Relaxed structures from a DFT study of interstitial H next to interstitial O in HfO2 (P21/c)

They can include metastable forms and reference structures, such as a clean host or a free molecule. Learned potentials proposed many of the starting structures, and made any amorphous part.

A periodic cell (HHf48O97, charge +2, net moment 1 μB), relaxed in r2SCAN:
146
Lattice="-4.2421 10.3633 -5.2226 4.2421 10.3633 5.2226 11.0983 -5.1817 -5.2226" pbc="T T T"
Hf 7.616 7.694 -8.837
O 6.144 6.448 -7.933
O 6.672 3.936 -7.733
O 6.626 9.12 -7.692
O 8.496 6.897 -7.069
O 8.493 1.755 -7.048
O 3.346 6.908 -7.016
Hf 5.098 2.802 -6.754
Hf 0.057 7.878 -6.794
Hf 5.059 7.973 -6.711
Hf 7.293 0.238 -6.333
Hf 2.219 5.358 -6.313
Hf 7.313 5.403 -6.309
Hf 2.236 10.58 -6.336
Hf 7.297 10.59 -6.283
O -1.141 9.611 -6.121
O 9.01 -0.824 -6.047
O 3.928 4.296 -6.023
O 9.039 4.322 -6.048
O 3.926 9.498 -6.025
O 9.009 9.481 -5.993
O 0.645 11.622 -5.356
O 10.879 -3.808 -5.311
O 5.725 1.341 -5.345
O 10.835 1.366 -5.337
O 0.644 6.469 -5.343
O 5.73 6.508 -5.324
O 10.852 6.532 -5.327
O 5.729 11.699 -5.326
O 10.855 11.72 -5.331
O 6.239 3.849 -5.106
O 1.122 8.961 -5.13
O 6.226 9.025 -5.098
O 8.022 0.89 -4.428
O 2.948 6.006 -4.41
O 8.058 6.061 -4.429
O -2.094 11.213 -4.392
O 2.918 11.199 -4.395
O 8.049 11.237 -4.408
Hf 9.721 -0.169 -4.13
Hf 4.669 4.942 -4.117
Hf 9.768 4.969 -4.136
Hf -0.255 10.083 -4.062
Hf 4.66 10.141 -4.118
Hf 9.765 10.149 -4.12
Hf 9.757 15.327 -4.119
Hf 6.861 2.388 -3.695
Hf 11.975 2.383 -3.708
Hf 1.804 7.496 -3.697
Hf 6.874 7.553 -3.694
Hf 11.98 7.566 -3.692
Hf 1.781 12.743 -3.697
Hf 6.868 12.737 -3.698
Hf 11.999 12.75 -3.71
O -1.606 8.702 -3.487
O 8.601 -1.726 -3.426
O 3.463 3.442 -3.391
O 8.589 3.468 -3.418
O 3.495 8.611 -3.429
O 8.594 8.637 -3.415
O 3.49 13.806 -3.429
O 8.597 13.822 -3.43
O -1.746 13.999 -3.275
O 5.298 1.242 -2.727
O 10.411 1.263 -2.719
O 0.189 6.435 -2.728
O 5.307 6.42 -2.716
O 10.419 6.437 -2.722
O 0.187 11.614 -2.727
O 5.297 11.618 -2.717
O 10.426 11.634 -2.733
O 5.297 16.798 -2.732
O 5.805 -1.264 -2.507
O 0.688 3.905 -2.483
O 5.772 3.902 -2.474
O 10.914 3.929 -2.502
O 0.732 9.092 -2.491
O 5.792 9.1 -2.495
O 10.904 9.115 -2.505
O 0.66 14.283 -2.501
O 5.795 14.288 -2.508
O 2.549 1.536 -1.904
O 7.623 1.724 -1.805
O 12.72 1.72 -1.799
O 2.513 6.885 -1.805
O 7.614 6.893 -1.795
O 12.721 6.926 -1.788
O 2.49 12.106 -1.788
O 7.617 12.088 -1.812
O 2.497 17.326 -1.764
Hf 4.197 2.792 -1.502
Hf 9.344 2.813 -1.527
Hf -0.926 2.857 -1.516
Hf -0.89 7.995 -1.525
Hf 4.231 7.978 -1.525
Hf 9.336 7.982 -1.527
Hf -0.889 13.189 -1.486
Hf 4.223 13.166 -1.523
H 3.473 -0.001 -1.402
Hf 1.311 5.405 -1.08
Hf 6.44 5.39 -1.087
Hf 11.555 5.4 -1.094
Hf 1.333 10.594 -1.063
Hf 6.444 10.577 -1.098
Hf 1.329 15.767 -1.082
O 3.023 4.305 -0.794
O 8.155 4.307 -0.805
O 13.312 4.341 -0.82
O 3.047 9.496 -0.819
O 8.162 9.49 -0.82
O 3.052 14.694 -0.823
O 4.869 6.504 -0.109
O 9.986 6.513 -0.111
O 4.86 11.688 -0.11
O 5.332 3.817 0.12
O 10.483 3.847 0.101
O 0.182 3.913 0.134
O 0.245 9.043 0.106
O 5.36 9.016 0.111
O 10.482 9.033 0.098
O 0.248 14.23 0.114
O 5.359 14.192 0.107
O 0.291 19.435 0.1
O 2.447 2.136 0.334
O 7.173 6.034 0.828
O 12.296 6.044 0.814
O 2.07 6.077 0.794
O 2.06 11.231 0.816
O 7.187 11.232 0.778
O 2.074 16.42 0.811
Hf 3.797 5.004 1.085
Hf 8.906 4.953 1.071
Hf 3.768 10.134 1.058
Hf 8.913 10.147 1.059
Hf 3.788 15.323 1.086
Hf 6.023 7.561 1.515
Hf 11.131 7.565 1.504
Hf 5.998 12.722 1.497
O 2.608 8.629 1.794
O 7.739 8.64 1.805
O 2.608 13.827 1.802
O 4.45 6.45 2.501
O 4.388 11.626 2.503
O 4.904 9.117 2.705
Hf 3.323 7.966 3.689
Hf 5.372 10.577 4.049

A periodic cell (HHf48O97, charge +1), relaxed in r2SCAN:
146
Lattice="-4.2421 10.3633 -5.2226 4.2421 10.3633 5.2226 11.0983 -5.1817 -5.2226" pbc="T T T"
Hf 7.693 7.651 -8.872
O 6.172 6.452 -7.895
O 6.661 3.915 -7.723
O 6.668 9.124 -7.716
O 8.463 1.766 -6.989
O 3.355 6.92 -7.006
Hf 5.076 2.797 -6.757
O 8.326 7.185 -6.707
Hf -0.022 8.007 -6.733
Hf 5.07 7.979 -6.73
Hf 7.301 0.221 -6.313
Hf 7.248 5.328 -6.267
Hf 2.187 5.398 -6.308
Hf 2.21 10.58 -6.316
Hf 7.312 10.62 -6.3
H 8.009 7.936 -6.177
O 9.053 4.409 -6.107
O 9.039 -0.845 -6.047
O 3.925 4.326 -6.036
O -1.226 9.505 -5.991
O 3.938 9.51 -6.031
O 9.055 9.522 -6.023
O 10.905 -3.855 -5.31
O 5.735 1.348 -5.334
O 10.847 1.337 -5.333
O 0.619 6.523 -5.328
O 5.715 6.516 -5.303
O 10.851 6.538 -5.331
O 0.671 11.687 -5.344
O 5.742 11.705 -5.334
O 10.858 11.708 -5.327
O 6.236 3.857 -5.119
O 1.115 9.032 -5.101
O 6.268 9.009 -5.119
O -1.934 11.621 -4.743
O 8.028 0.848 -4.4
O 2.921 6.036 -4.398
O 8.004 5.988 -4.357
O 2.953 11.214 -4.399
O 8.047 11.228 -4.4
Hf 9.75 -0.195 -4.135
Hf 4.639 4.969 -4.123
Hf 9.768 4.979 -4.134
Hf -0.439 10.133 -4.12
Hf 4.672 10.138 -4.131
Hf 9.77 10.152 -4.122
Hf 9.797 15.337 -4.129
Hf 6.872 2.373 -3.694
Hf 11.981 2.384 -3.705
Hf 6.86 7.54 -3.659
Hf 1.759 7.554 -3.694
Hf 11.998 7.555 -3.682
Hf 1.79 12.73 -3.717
Hf 6.871 12.749 -3.699
Hf 12.006 12.741 -3.703
O 8.618 3.432 -3.457
O -1.535 8.506 -3.474
O -2.425 10.927 -3.521
O 8.61 -1.736 -3.422
O 3.481 3.454 -3.421
O 3.494 8.621 -3.429
O 8.605 8.611 -3.437
O 3.502 13.808 -3.436
O 8.606 13.818 -3.436
O -1.644 13.835 -3.329
O 5.307 1.252 -2.729
O 10.416 1.261 -2.72
O 0.197 6.427 -2.706
O 5.289 6.424 -2.697
O 10.419 6.434 -2.72
O 5.303 11.615 -2.724
O 10.418 11.616 -2.72
O 0.186 11.652 -2.721
O 5.296 16.806 -2.719
O 5.797 -1.255 -2.493
O 0.687 3.914 -2.489
O 5.793 3.917 -2.499
O 10.913 3.931 -2.502
O 0.693 9.13 -2.501
O 5.797 9.099 -2.503
O 10.911 9.106 -2.502
O 0.72 14.313 -2.501
O 5.8 14.292 -2.501
O 2.523 1.682 -1.861
O 7.616 1.736 -1.799
O 12.721 1.749 -1.79
O 2.498 6.907 -1.787
O 7.601 6.919 -1.768
O 12.731 6.915 -1.787
O 2.49 12.106 -1.792
O 7.605 12.096 -1.804
O 2.497 17.298 -1.789
Hf -0.891 2.813 -1.516
Hf 4.225 2.793 -1.527
Hf 9.339 2.816 -1.53
Hf -0.892 7.987 -1.53
Hf 4.221 7.981 -1.519
Hf 9.338 7.986 -1.521
Hf -0.75 13.229 -1.498
Hf 4.225 13.172 -1.525
Hf 1.289 0.205 -1.171
Hf 1.325 5.397 -1.083
Hf 6.433 5.387 -1.076
Hf 11.562 5.394 -1.079
Hf 1.328 10.583 -1.086
Hf 6.438 10.577 -1.094
Hf 1.353 15.791 -1.079
O 3.03 4.282 -0.786
O 8.168 4.327 -0.823
O 13.303 4.336 -0.814
O 3.046 9.505 -0.824
O 8.17 9.506 -0.824
O 3.065 14.696 -0.817
O 4.856 6.507 -0.1
O 9.99 6.518 -0.107
O 4.862 11.697 -0.117
O 0.229 3.849 0.122
O 5.353 3.841 0.115
O 10.479 3.852 0.107
O 0.231 9.033 0.104
O 5.359 9.021 0.1
O 10.474 9.031 0.113
O 0.271 14.222 0.108
O 5.363 14.212 0.11
O 0.276 19.401 0.102
O 2.054 6.035 0.823
O 7.174 6.035 0.825
O 12.307 6.048 0.824
O 2.054 11.217 0.819
O 7.179 11.23 0.79
O 2.05 16.372 0.837
Hf 3.778 4.965 1.093
Hf 8.907 4.972 1.088
Hf 3.778 10.14 1.069
Hf 8.899 10.149 1.084
Hf 3.794 15.327 1.096
Hf 6.004 7.552 1.516
Hf 11.117 7.556 1.525
Hf 6.005 12.735 1.506
O 2.613 8.628 1.789
O 7.718 8.653 1.811
O 2.628 13.803 1.802
O 4.431 6.442 2.503
O 4.421 11.613 2.492
O 4.919 9.103 2.695
Hf 3.354 7.985 3.699

A periodic cell (HHf48O97, charge -1), relaxed in r2SCAN:
146
Lattice="-4.2421 10.3633 -5.2226 4.2421 10.3633 5.2226 11.0983 -5.1817 -5.2226" pbc="T T T"
Hf 7.763 7.473 -8.998
O 6.21 6.479 -7.933
O 6.674 3.963 -7.704
O 6.727 9.069 -7.665
O 8.781 6.408 -7.494
O 8.49 1.727 -7.018
O 3.364 6.912 -7.015
Hf 5.116 2.829 -6.735
Hf -0.039 7.979 -6.742
Hf 5.081 7.992 -6.718
Hf 7.319 0.219 -6.308
Hf 2.198 5.4 -6.297
Hf 7.404 5.465 -6.254
Hf 2.178 10.581 -6.297
Hf 7.322 10.635 -6.307
H 7.671 8.172 -6.193
O 9.126 9.659 -6.114
O 9.039 -0.87 -6.028
O 3.909 4.316 -6.034
O -1.215 9.461 -6.045
O 3.885 9.493 -6.024
O 9.026 4.266 -5.941
O 8.039 7.497 -5.615
O 10.85 -3.865 -5.362
O 5.749 1.324 -5.337
O 10.849 1.324 -5.328
O 0.615 6.524 -5.329
O 5.679 6.497 -5.327
O 10.819 6.474 -5.324
O 0.624 11.714 -5.346
O 5.736 11.719 -5.319
O 10.865 11.729 -5.329
O 6.221 3.819 -5.114
O 1.081 9.046 -5.083
O 6.17 9.084 -5.092
O -2.086 11.342 -4.675
O 8.049 0.827 -4.397
O 2.925 6.05 -4.402
O 2.926 11.237 -4.406
O 8.051 11.241 -4.406
Hf 9.785 -0.234 -4.124
Hf 9.758 4.921 -4.065
Hf 4.687 4.983 -4.14
O 7.912 5.74 -4.122
Hf 4.647 10.148 -4.118
Hf -0.495 10.182 -4.13
Hf 9.787 10.169 -4.141
Hf 9.787 15.335 -4.112
Hf 6.884 2.364 -3.702
Hf 11.992 2.376 -3.699
Hf 6.95 7.55 -3.738
Hf 1.749 7.561 -3.689
Hf 11.972 7.551 -3.7
Hf 1.76 12.747 -3.695
Hf 6.88 12.75 -3.685
Hf 11.989 12.76 -3.692
O 8.614 -1.728 -3.403
O 8.673 3.308 -3.423
O 3.484 3.478 -3.431
O 3.468 8.64 -3.413
O -1.65 8.68 -3.398
O 8.619 8.692 -3.373
O -1.683 13.816 -3.39
O 3.488 13.83 -3.421
O 8.61 13.828 -3.42
O 10.434 1.225 -2.709
O 5.306 1.252 -2.731
O 0.179 6.439 -2.718
O 5.305 6.443 -2.715
O 10.411 6.444 -2.705
O 0.254 11.62 -2.731
O 5.308 11.627 -2.722
O 10.423 11.635 -2.726
O 5.302 16.797 -2.721
O 5.782 -1.265 -2.485
O 0.681 3.927 -2.504
O 5.803 3.918 -2.496
O 10.911 3.928 -2.474
O 0.668 9.104 -2.475
O 5.798 9.108 -2.505
O 10.932 9.115 -2.482
O 0.635 14.254 -2.475
O 5.8 14.294 -2.494
O 2.532 1.701 -1.899
O 7.596 1.727 -1.772
O 12.705 1.801 -1.78
O 2.499 6.9 -1.791
O 12.729 6.906 -1.798
O 7.608 6.964 -1.76
O 2.52 12.089 -1.791
O 7.624 12.098 -1.799
O 2.489 17.24 -1.813
Hf -0.894 2.812 -1.536
Hf 4.223 2.813 -1.538
Hf 9.325 2.793 -1.503
Hf -0.887 7.996 -1.5
Hf 4.241 7.979 -1.533
Hf 9.345 8.006 -1.503
Hf -1.014 13.078 -1.525
Hf 4.221 13.177 -1.523
Hf 1.334 0.221 -1.165
Hf 1.323 5.395 -1.084
Hf 6.448 5.417 -1.108
Hf 11.56 5.403 -1.07
Hf 1.324 10.582 -1.089
Hf 6.449 10.58 -1.103
Hf 1.29 15.736 -1.087
O 3.025 4.282 -0.787
O 8.179 4.335 -0.834
O 13.288 4.333 -0.798
O 3.052 9.498 -0.82
O 8.176 9.517 -0.802
O 3.03 14.679 -0.807
O 4.86 6.508 -0.107
O 9.992 6.522 -0.095
O 4.876 11.7 -0.126
O 0.24 3.836 0.105
O 5.356 3.86 0.12
O 10.481 3.86 0.128
O 0.266 9.013 0.127
O 5.365 9.023 0.1
O 10.478 9.028 0.129
O 0.229 14.188 0.134
O 5.345 14.224 0.105
O 0.26 19.415 0.113
O 2.059 6.038 0.826
O 7.181 6.039 0.803
O 12.306 6.058 0.828
O 2.063 11.234 0.807
O 7.184 11.231 0.79
O 2.056 16.419 0.815
Hf 3.773 4.936 1.115
Hf 8.906 4.971 1.09
Hf 3.786 10.142 1.063
Hf 8.898 10.146 1.093
Hf 3.773 15.335 1.087
Hf 5.996 7.536 1.515
Hf 11.118 7.558 1.538
Hf 6.017 12.746 1.494
O 2.614 8.642 1.794
O 7.717 8.629 1.794
O 2.605 13.82 1.8
O 4.417 6.422 2.502
O 4.431 11.622 2.471
O 4.92 9.087 2.694
Hf 3.357 8.006 3.704
